Relaxed crystal structures

FeOsAs4 (P2/m), relaxed in r2SCAN:
{"group": "P2/m", "cell": {"a": 5.335, "b": 2.973, "c": 6.092, "beta": 89.81}, "sites": [["Fe", "1a", 0, 0, 0], ["Os", "1h", 0.5, 0.5, 0.5], ["As", "2m", 0.1669, 0, 0.3586], ["As", "2n", 0.3173, 0.5, 0.8708]]}

Ti2FeNiAs2 (I-42d), relaxed in r2SCAN:
{"group": "I-42d", "cell": {"a": 5.594, "c": 11.161}, "sites": [["Fe", "4a", 0, 0, 0], ["Ni", "4b", 0, 0, 0.5], ["As", "8d", 0.2461, 0.25, 0.125], ["Ti", "8d", 0.757, 0.25, 0.125]]}

Hf2FeNiAs2 (I-42d), relaxed in r2SCAN:
{"group": "I-42d", "cell": {"a": 5.788, "c": 11.544}, "sites": [["Fe", "4a", 0, 0, 0], ["Ni", "4b", 0, 0, 0.5], ["As", "8d", 0.2398, 0.25, 0.125], ["Hf", "8d", 0.7508, 0.25, 0.125]]}

Ti2TaFe2NiAs3 (I-4m2), relaxed in r2SCAN:
{"group": "I-4m2", "cell": {"a": 3.968, "c": 16.851}, "sites": [["Ta", "2a", 0, 0, 0], ["Ti", "4e", 0, 0, 0.3355], ["Fe", "4f", 0, 0.5, 0.0846], ["Ni", "2d", 0, 0.5, 0.75], ["As", "2b", 0, 0, 0.5], ["As", "4e", 0, 0, 0.1665]]}

Ti3TaFe2NiIrAs4 (Pmm2), relaxed in r2SCAN:
{"group": "Pmm2", "cell": {"a": 4.012, "b": 4.001, "c": 11.502}, "sites": [["Ta", "1a", 0, 0, 0], ["Fe", "1b", 0, 0.5, 0.1217], ["Ti", "1d", 0.5, 0.5, 0.2416], ["Ni", "1c", 0.5, 0, 0.3622], ["Ti", "1a", 0, 0, 0.4881], ["Fe", "1b", 0, 0.5, 0.604], ["Ti", "1d", 0.5, 0.5, 0.7248], ["Ir", "1c", 0.5, 0, 0.8642], ["As", "1d", 0.5, 0.5, 1.0021], ["As", "1a", 0, 0, 0.2423], ["As", "1d", 0.5, 0.5, 0.4872], ["As", "1a", 0, 0, 0.7238]]}

Ti2NbFe2NiAs3 (I-4m2), relaxed in r2SCAN:
{"group": "I-4m2", "cell": {"a": 3.97, "c": 16.862}, "sites": [["Nb", "2a", 0, 0, 0], ["Ti", "4e", 0, 0, 0.3357], ["Fe", "4f", 0, 0.5, 0.0846], ["Ni", "2d", 0, 0.5, 0.75], ["As", "2b", 0, 0, 0.5], ["As", "4e", 0, 0, 0.1668]]}

Ti3TaFe2NiIrAs4 (Cm), relaxed in r2SCAN:
{"group": "Cm", "cell": {"a": 8.034, "b": 8.019, "c": 7.008, "beta": 125.13}, "sites": [["Ir", "2a", 0, 0, 0], ["Ni", "2a", 0.5006, 0, 0.0007], ["Fe", "4b", 0.5007, 0.2511, 0.5012], ["As", "2a", 0.387, 0, 0.2628], ["As", "2a", 0.8727, 0, 0.2563], ["As", "4b", 0.8704, 0.2549, 0.7392], ["Ta", "2a", 0.126, 0, 0.7402], ["Ti", "2a", 0.6152, 0, 0.739], ["Ti", "4b", 0.1307, 0.254, 0.2618]]}

Ti3TaFe2NiIrAs4 (P2221), relaxed in r2SCAN:
{"group": "P222_1", "cell": {"a": 5.661, "b": 11.508, "c": 5.663}, "sites": [["Ir", "2a", 0.7501, 0, 0], ["Ni", "2b", 0.7496, 0.5, 0], ["Fe", "4e", 0.2484, 0.259, 0.0009], ["Ta", "2c", 0, 0.1375, 0.25], ["Ti", "2d", 0.5, 0.8624, 0.25], ["Ti", "2d", 0.5, 0.3768, 0.25], ["Ti", "2c", 0, 0.6232, 0.25], ["As", "2d", 0.5, 0.1388, 0.25], ["As", "2c", 0, 0.86, 0.25], ["As", "2c", 0, 0.3786, 0.25], ["As", "2d", 0.5, 0.6234, 0.25]]}

Ti3TaFe2NiIrAs4 (P2), relaxed in r2SCAN:
{"group": "P2", "cell": {"a": 5.67, "b": 5.668, "c": 11.46, "beta": 89.99}, "sites": [["Ir", "1a", 0, 0, 0], ["Ir", "1c", 0.5, 0.5008, 0], ["Fe", "1b", 0, 0.0031, 0.5], ["Fe", "1d", 0.5, 0.4987, 0.5], ["Fe", "2e", -0.0012, 0.4991, 0.2552], ["Ni", "2e", 0.4993, -0.0003, 0.2551], ["Ti", "2e", 0.2462, 0.2541, 0.1354], ["Ti", "2e", 0.7537, 0.7466, 0.1357], ["Ta", "2e", 0.7506, 0.2512, 0.3788], ["Ti", "2e", 0.2476, 0.7482, 0.3798], ["As", "2e", 0.2481, 0.7486, 0.1364], ["As", "2e", 0.7519, 0.2524, 0.1342], ["As", "2e", 0.2474, 0.2534, 0.3777], ["As", "2e", 0.7526, 0.7481, 0.3795]]}
